Relaxed structures: Pmc21 InGaN2(100) [wurtzite (11-20)] on R-3m NaTmS2(10-14)

2 cells of InGaN2(100) on 2 of NaTmS2(10-14), with [011] along [1-210]; the film is strained by +2.2% and −5.0% in the plane and +1.7% along its normal. The learned potential PET-MAD placed the film on the substrate, for up to three pairs of terminations. DFT then relaxed up to 6 Å on each side of the interface, with the rest of the substrate held and the rest of the film rigid, and the same atoms of each slab alone.

The interface (28 Ga, 28 In, 56 N, 14 Na, 28 S and 14 Tm atoms), relaxed in r2SCAN+rVV10:
168
Lattice="7.792 0 0 0 7.9459 0 0 0 56" pbc="T T F"
S 1.951 6.443 7.244
S 5.847 6.443 7.244
Na 0.003 4.378 7.374
Na 3.899 4.378 7.374
Tm 0.001 0.276 7.542
Tm 3.897 0.276 7.542
S 1.949 2.208 7.455
S 5.845 2.208 7.455
S 0 0.431 10.191
S 3.896 0.431 10.191
Tm 1.948 2.361 10.189
Tm 5.844 2.361 10.189
Na 1.947 6.289 10.183
Na 5.843 6.289 10.183
S -0.001 4.237 10.282
S 3.895 4.237 10.282
Na 0 0.305 13.041
Na 3.896 0.305 13.041
S 1.948 2.413 12.958
S 5.844 2.413 12.958
Tm 0 4.278 13.041
Tm 3.896 4.278 13.041
S 1.948 6.143 13.125
S 5.844 6.143 13.125
S 0 4.323 15.739
S 3.896 4.323 15.739
Na 1.948 2.215 15.823
Na 5.844 2.215 15.823
Tm 1.948 6.188 15.823
Tm 5.844 6.188 15.823
S 0 0.107 15.906
S 3.896 0.107 15.906
S 1.948 6.233 18.52
S 5.844 6.233 18.52
Tm 0 0.152 18.604
Tm 3.896 0.152 18.604
Na 0 4.125 18.604
Na 3.896 4.125 18.604
S 1.948 2.018 18.687
S 5.844 2.018 18.687
S 3.896 0.227 21.311
S 7.79 0.226 21.309
Tm 1.945 2.102 21.367
Tm 5.843 2.098 21.371
Na 1.945 6.04 21.36
Na 5.841 6.042 21.378
S 3.897 3.923 21.526
S 7.791 3.93 21.517
S 1.949 2.088 24.102
S 5.895 2.13 24.13
S 5.847 5.834 24.202
S 1.996 5.876 24.159
Na 0.021 0.04 24.258
Na 3.849 7.938 24.256
Tm 0.016 4.029 24.352
Tm 3.913 4.029 24.361
N 4.239 0.124 26.643
In 5.226 1.965 26.63
In 1.924 2.595 26.639
N 3.817 3.634 26.555
N 0.353 4.08 26.553
In 1.333 6.058 26.604
In 5.825 6.668 26.607
N 7.711 7.614 26.662
N 5.766 5.281 28.229
N 2.654 6.06 28.25
Ga 0.056 0.632 28.291
N 1.874 1.308 28.283
N 6.56 2.123 28.255
Ga 7.183 3.949 28.253
Ga 3.965 4.614 28.255
Ga 3.303 7.902 28.287
N 4.28 0.123 29.993
In 5.275 2.017 29.965
In 1.933 2.606 29.979
N 3.809 3.624 29.965
N 0.372 4.109 29.966
In 1.377 5.995 29.964
In 5.833 6.554 29.954
N 7.698 7.593 29.997
Ga 0.059 0.651 31.662
N 1.867 1.316 31.662
N 6.546 2.112 31.662
Ga 7.175 3.944 31.662
Ga 3.955 4.624 31.662
N 5.763 5.289 31.662
N 2.65 6.085 31.662
Ga 3.279 7.917 31.662
N 4.266 0.133 33.361
In 5.269 2.015 33.361
In 1.933 2.599 33.361
N 3.798 3.625 33.359
N 0.37 4.106 33.361
In 1.373 5.988 33.361
In 5.829 6.572 33.361
N 7.694 7.598 33.359
Ga 0.059 0.651 35.058
N 1.867 1.316 35.059
N 6.546 2.112 35.058
Ga 7.175 3.944 35.059
Ga 3.955 4.624 35.058
N 5.763 5.289 35.059
N 2.65 6.085 35.058
Ga 3.279 7.917 35.059
N 4.266 0.133 36.757
In 5.269 2.015 36.757
In 1.933 2.599 36.757
N 3.798 3.625 36.756
N 0.37 4.106 36.757
In 1.373 5.988 36.757
In 5.829 6.572 36.757
N 7.694 7.598 36.756
Ga 0.059 0.651 38.455
N 1.867 1.316 38.455
N 6.546 2.112 38.455
Ga 7.175 3.944 38.455
Ga 3.955 4.624 38.455
N 5.763 5.289 38.455
N 2.65 6.085 38.455
Ga 3.279 7.917 38.455
N 4.266 0.133 40.154
In 5.269 2.015 40.153
In 1.933 2.599 40.153
N 3.798 3.625 40.152
N 0.37 4.106 40.154
In 1.373 5.988 40.153
In 5.829 6.572 40.153
N 7.694 7.598 40.152
Ga 0.059 0.651 41.851
N 1.867 1.316 41.851
N 6.546 2.112 41.851
Ga 7.175 3.944 41.851
Ga 3.955 4.624 41.851
N 5.763 5.289 41.851
N 2.65 6.085 41.851
Ga 3.279 7.917 41.851
N 4.266 0.133 43.55
In 5.269 2.015 43.549
In 1.933 2.599 43.549
N 3.798 3.625 43.548
N 0.37 4.106 43.55
In 1.373 5.988 43.549
In 5.829 6.572 43.549
N 7.694 7.598 43.548
Ga 0.062 0.672 45.215
Ga 7.157 3.932 45.216
Ga 3.958 4.645 45.215
Ga 3.261 7.905 45.216
N 1.873 1.333 45.262
N 6.521 2.104 45.262
N 5.769 5.306 45.262
N 2.625 6.077 45.262
N 4.278 0.104 46.907
N 3.821 3.621 46.909
N 0.382 4.077 46.907
N 7.717 7.594 46.909
In 5.252 1.975 47.005
In 1.981 2.602 47.011
In 1.356 5.948 47.005
In 5.877 6.575 47.011
Ga 0.137 0.885 48.38
Ga 6.954 3.852 48.382
Ga 4.033 4.858 48.38
Ga 3.058 7.825 48.382
N 1.915 1.287 48.7
N 6.553 2.069 48.694
N 5.812 5.26 48.7
N 2.657 6.042 48.694

The strained slab of Pmc21 InGaN2(100) [wurtzite (11-20)] alone (28 Ga, 28 In and 56 N atoms), relaxed in r2SCAN+rVV10:
112
Lattice="7.792 0 0 0 7.9459 0 0 0 35.84" pbc="T T F"
N 4.253 0.144 6.873
N 3.811 3.643 6.881
N 0.357 4.117 6.873
N 7.707 7.616 6.881
In 5.124 2.042 6.952
In 1.919 2.764 6.954
In 1.228 6.015 6.952
In 5.815 6.736 6.954
Ga 0.059 0.655 8.539
N 1.866 1.322 8.518
N 6.556 2.125 8.519
Ga 7.186 3.956 8.538
Ga 3.955 4.628 8.539
N 5.762 5.295 8.518
N 2.66 6.098 8.519
Ga 3.29 7.929 8.538
In 5.275 2.035 10.244
In 1.933 2.607 10.244
In 1.378 6.008 10.244
In 5.829 6.58 10.244
N 4.271 0.146 10.259
N 3.804 3.639 10.261
N 0.375 4.119 10.259
N 7.7 7.611 10.261
Ga 0.059 0.666 11.94
N 1.867 1.331 11.94
N 6.546 2.127 11.94
Ga 7.174 3.959 11.941
Ga 3.955 4.639 11.94
N 5.763 5.304 11.94
N 2.65 6.1 11.94
Ga 3.278 7.932 11.941
N 4.266 0.148 13.639
In 5.268 2.03 13.639
In 1.933 2.614 13.639
N 3.798 3.64 13.637
N 0.37 4.121 13.639
In 1.372 6.003 13.639
In 5.829 6.587 13.639
N 7.694 7.613 13.637
Ga 0.059 0.666 15.336
N 1.867 1.331 15.337
N 6.546 2.127 15.337
Ga 7.174 3.959 15.337
Ga 3.955 4.639 15.336
N 5.763 5.304 15.337
N 2.65 6.1 15.337
Ga 3.278 7.932 15.337
N 4.266 0.148 17.035
In 5.268 2.03 17.035
In 1.933 2.614 17.035
N 3.798 3.64 17.034
N 0.37 4.121 17.035
In 1.372 6.003 17.035
In 5.829 6.587 17.035
N 7.694 7.613 17.034
Ga 0.059 0.666 18.733
N 1.867 1.331 18.733
N 6.546 2.127 18.733
Ga 7.174 3.959 18.733
Ga 3.955 4.639 18.733
N 5.763 5.304 18.733
N 2.65 6.1 18.733
Ga 3.278 7.932 18.733
N 4.266 0.148 20.432
In 5.268 2.03 20.431
In 1.933 2.614 20.431
N 3.798 3.64 20.43
N 0.37 4.121 20.432
In 1.372 6.003 20.431
In 5.829 6.587 20.431
N 7.694 7.613 20.43
Ga 0.059 0.666 22.129
N 1.867 1.331 22.129
N 6.546 2.127 22.129
Ga 7.174 3.959 22.129
Ga 3.955 4.639 22.129
N 5.763 5.304 22.129
N 2.65 6.1 22.129
Ga 3.278 7.932 22.129
N 4.266 0.148 23.828
In 5.268 2.03 23.827
In 1.933 2.614 23.828
N 3.798 3.64 23.826
N 0.37 4.121 23.828
In 1.372 6.003 23.827
In 5.829 6.587 23.828
N 7.694 7.613 23.826
Ga 0.062 0.687 25.493
N 1.873 1.348 25.54
N 6.521 2.119 25.54
Ga 7.156 3.947 25.494
Ga 3.958 4.66 25.493
N 5.769 5.321 25.54
N 2.624 6.092 25.54
Ga 3.26 7.92 25.494
N 4.278 0.119 27.185
N 3.821 3.636 27.187
N 0.382 4.092 27.185
N 7.717 7.609 27.187
In 5.252 1.99 27.283
In 1.981 2.617 27.289
In 1.356 5.963 27.283
In 5.877 6.59 27.289
Ga 0.137 0.9 28.658
Ga 6.954 3.867 28.66
Ga 4.033 4.873 28.658
Ga 3.058 7.84 28.66
N 1.915 1.302 28.978
N 6.553 2.084 28.973
N 5.811 5.275 28.978
N 2.657 6.057 28.973

The interface (28 Ga, 28 In, 56 N, 14 Na, 28 S and 14 Tm atoms), relaxed in r2SCAN+rVV10:
168
Lattice="7.792 0 0 0 7.9459 0 0 0 56" pbc="T T F"
S 1.951 6.443 7.366
S 5.847 6.443 7.366
Na 0.003 4.378 7.496
Na 3.899 4.378 7.496
S 1.949 2.208 7.577
S 5.845 2.208 7.577
Tm 0.001 0.276 7.664
Tm 3.897 0.276 7.664
S 0 0.431 10.313
S 3.896 0.431 10.313
Tm 1.948 2.361 10.311
Tm 5.844 2.361 10.311
Na 1.947 6.289 10.305
Na 5.843 6.289 10.305
S -0.001 4.237 10.404
S 3.895 4.237 10.404
S 1.948 2.413 13.08
S 5.844 2.413 13.08
Na 0 0.305 13.163
Na 3.896 0.305 13.163
Tm 0 4.278 13.163
Tm 3.896 4.278 13.163
S 1.948 6.143 13.246
S 5.844 6.143 13.246
Na 1.948 2.215 15.944
Na 5.844 2.215 15.944
S 0 4.323 15.861
S 3.896 4.323 15.861
Tm 1.948 6.188 15.944
Tm 5.844 6.188 15.944
S 0 0.107 16.028
S 3.896 0.107 16.028
S 1.948 6.233 18.642
S 5.844 6.233 18.642
Tm 0 0.152 18.726
Tm 3.896 0.152 18.726
Na 0 4.125 18.726
Na 3.896 4.125 18.726
S 1.948 2.018 18.809
S 5.844 2.018 18.809
S 3.903 0.231 21.431
S 7.786 0.223 21.426
Tm 1.943 2.091 21.51
Tm 5.849 2.097 21.51
Na 1.955 6.059 21.515
Na 5.837 6.052 21.529
S 0.01 3.949 21.592
S 3.893 3.924 21.606
Na 0.017 0.03 24.276
Na 3.889 0.018 24.276
S 1.914 2.087 24.254
S 5.921 2.171 24.283
Tm 3.909 4.022 24.361
Tm 0.032 4.062 24.356
S 5.818 5.823 24.434
S 2.036 5.933 24.377
N 4.5 0.202 26.509
N 3.766 3.42 26.486
N 0.568 4.15 26.496
N 7.676 7.396 26.525
Ga 1.152 6.019 26.636
Ga 5.875 6.855 26.634
Ga 5.034 1.978 26.677
Ga 1.952 2.846 26.691
In 3.228 0.1 28.167
In 7.71 0.726 28.173
N 1.791 1.741 28.246
N 6.14 2.226 28.245
In 7.1 4.115 28.2
In 3.831 4.711 28.19
N 5.677 5.73 28.24
N 2.241 6.16 28.236
N 4.492 0.23 29.903
Ga 5.123 2.055 29.928
Ga 1.926 2.768 29.932
N 3.734 3.425 29.898
N 0.602 4.204 29.899
Ga 1.228 6.035 29.925
Ga 5.822 6.745 29.925
N 7.633 7.402 29.909
In 3.235 0.14 31.605
In 7.692 0.724 31.606
N 1.765 1.75 31.604
N 6.129 2.231 31.606
In 7.131 4.113 31.605
In 3.796 4.697 31.606
N 5.661 5.723 31.604
N 2.233 6.204 31.606
N 4.513 0.237 33.303
Ga 5.141 2.069 33.304
Ga 1.922 2.749 33.303
N 3.73 3.414 33.304
N 0.617 4.21 33.303
Ga 1.245 6.042 33.304
Ga 5.818 6.722 33.303
N 7.626 7.387 33.304
In 3.235 0.14 35.002
In 7.692 0.724 35.002
N 1.765 1.75 35.001
N 6.129 2.231 35.002
In 7.131 4.113 35.002
In 3.796 4.697 35.002
N 5.661 5.723 35.001
N 2.233 6.204 35.002
N 4.513 0.237 36.7
Ga 5.141 2.069 36.7
Ga 1.922 2.749 36.699
N 3.73 3.414 36.7
N 0.617 4.21 36.7
Ga 1.245 6.042 36.7
Ga 5.818 6.722 36.699
N 7.626 7.387 36.7
In 3.235 0.14 38.398
In 7.692 0.724 38.398
N 1.765 1.75 38.397
N 6.129 2.231 38.399
In 7.131 4.113 38.398
In 3.796 4.697 38.398
N 5.661 5.723 38.397
N 2.233 6.204 38.399
N 4.513 0.237 40.096
Ga 5.141 2.069 40.096
Ga 1.922 2.749 40.096
N 3.73 3.414 40.096
N 0.617 4.21 40.096
Ga 1.245 6.042 40.096
Ga 5.818 6.722 40.096
N 7.626 7.387 40.096
In 3.235 0.14 41.794
In 7.692 0.724 41.794
N 1.765 1.75 41.793
N 6.129 2.231 41.795
In 7.131 4.113 41.794
In 3.796 4.697 41.794
N 5.661 5.723 41.793
N 2.233 6.204 41.795
N 4.513 0.237 43.492
Ga 5.141 2.069 43.492
Ga 1.922 2.749 43.492
N 3.73 3.414 43.492
N 0.617 4.21 43.492
Ga 1.245 6.042 43.492
Ga 5.818 6.722 43.492
N 7.626 7.387 43.492
In 3.238 0.141 45.182
In 7.696 0.721 45.183
N 1.772 1.754 45.178
N 6.127 2.228 45.181
In 7.134 4.114 45.182
In 3.8 4.694 45.183
N 5.668 5.727 45.178
N 2.231 6.201 45.181
N 4.516 0.233 46.91
Ga 5.147 2.063 46.9
Ga 1.925 2.742 46.897
N 3.73 3.41 46.911
N 0.62 4.206 46.91
Ga 1.251 6.036 46.9
Ga 5.821 6.715 46.897
N 7.626 7.383 46.911
In 3.067 0.145 48.46
In 7.684 0.9 48.456
In 6.963 4.117 48.46
In 3.788 4.873 48.456
N 1.787 1.762 48.558
N 6.104 2.218 48.571
N 5.683 5.735 48.558
N 2.208 6.191 48.571

The strained slab of Pmc21 InGaN2(100) [wurtzite (11-20)] alone (28 Ga, 28 In and 56 N atoms), relaxed in r2SCAN+rVV10:
112
Lattice="7.792 0 0 0 7.9459 0 0 0 35.84" pbc="T T F"
N 4.517 0.222 6.871
N 3.771 3.409 6.863
N 0.622 4.195 6.871
N 7.667 7.382 6.863
Ga 4.913 2.004 7.186
Ga 1.993 3.008 7.184
Ga 1.017 5.977 7.186
Ga 5.889 6.981 7.184
In 3.216 0.123 8.557
In 7.735 0.749 8.552
In 7.112 4.096 8.557
In 3.839 4.722 8.551
N 1.79 1.762 8.656
N 6.146 2.221 8.661
N 5.686 5.735 8.656
N 2.25 6.194 8.661
N 4.488 0.247 10.301
Ga 5.122 2.074 10.345
Ga 1.926 2.79 10.345
N 3.737 3.45 10.301
N 0.592 4.22 10.301
Ga 1.226 6.047 10.345
Ga 5.822 6.763 10.345
N 7.633 7.423 10.301
In 3.237 0.156 12.013
In 7.694 0.739 12.013
N 1.767 1.766 12.011
N 6.13 2.247 12.013
In 7.133 4.128 12.013
In 3.798 4.712 12.013
N 5.663 5.739 12.011
N 2.234 6.22 12.013
N 4.514 0.252 13.711
Ga 5.143 2.085 13.711
Ga 1.924 2.764 13.71
N 3.731 3.43 13.711
N 0.618 4.225 13.711
Ga 1.247 6.058 13.711
Ga 5.82 6.737 13.71
N 7.627 7.403 13.711
In 3.237 0.156 15.409
In 7.694 0.739 15.409
N 1.767 1.766 15.408
N 6.13 2.247 15.41
In 7.133 4.128 15.409
In 3.798 4.712 15.409
N 5.663 5.739 15.408
N 2.234 6.22 15.41
N 4.514 0.252 17.107
Ga 5.143 2.085 17.107
Ga 1.924 2.764 17.107
N 3.731 3.43 17.107
N 0.618 4.225 17.107
Ga 1.247 6.058 17.107
Ga 5.82 6.737 17.107
N 7.627 7.403 17.107
In 3.237 0.156 18.805
In 7.694 0.739 18.805
N 1.767 1.766 18.804
N 6.13 2.247 18.806
In 7.133 4.128 18.805
In 3.798 4.712 18.805
N 5.663 5.739 18.804
N 2.234 6.22 18.806
N 4.514 0.252 20.503
Ga 5.143 2.085 20.503
Ga 1.924 2.764 20.503
N 3.731 3.43 20.503
N 0.618 4.225 20.503
Ga 1.247 6.058 20.503
Ga 5.82 6.737 20.503
N 7.627 7.403 20.503
In 3.237 0.156 22.201
In 7.694 0.739 22.202
N 1.767 1.766 22.2
N 6.13 2.247 22.202
In 7.133 4.128 22.201
In 3.798 4.712 22.202
N 5.663 5.739 22.2
N 2.234 6.22 22.202
N 4.514 0.252 23.899
Ga 5.143 2.085 23.9
Ga 1.924 2.764 23.899
N 3.731 3.43 23.9
N 0.618 4.225 23.899
Ga 1.247 6.058 23.9
Ga 5.82 6.737 23.899
N 7.627 7.403 23.9
In 3.239 0.157 25.589
In 7.697 0.736 25.59
N 1.773 1.769 25.585
N 6.128 2.244 25.588
In 7.135 4.13 25.589
In 3.801 4.709 25.59
N 5.669 5.742 25.585
N 2.232 6.217 25.588
N 4.517 0.249 27.317
Ga 5.148 2.079 27.307
Ga 1.926 2.758 27.304
N 3.731 3.426 27.318
N 0.621 4.222 27.317
Ga 1.252 6.052 27.307
Ga 5.822 6.731 27.304
N 7.627 7.399 27.318
In 3.068 0.16 28.867
In 7.686 0.915 28.864
In 6.965 4.133 28.867
In 3.79 4.889 28.864
N 1.788 1.778 28.965
N 6.105 2.234 28.979
N 5.684 5.75 28.965
N 2.209 6.207 28.979
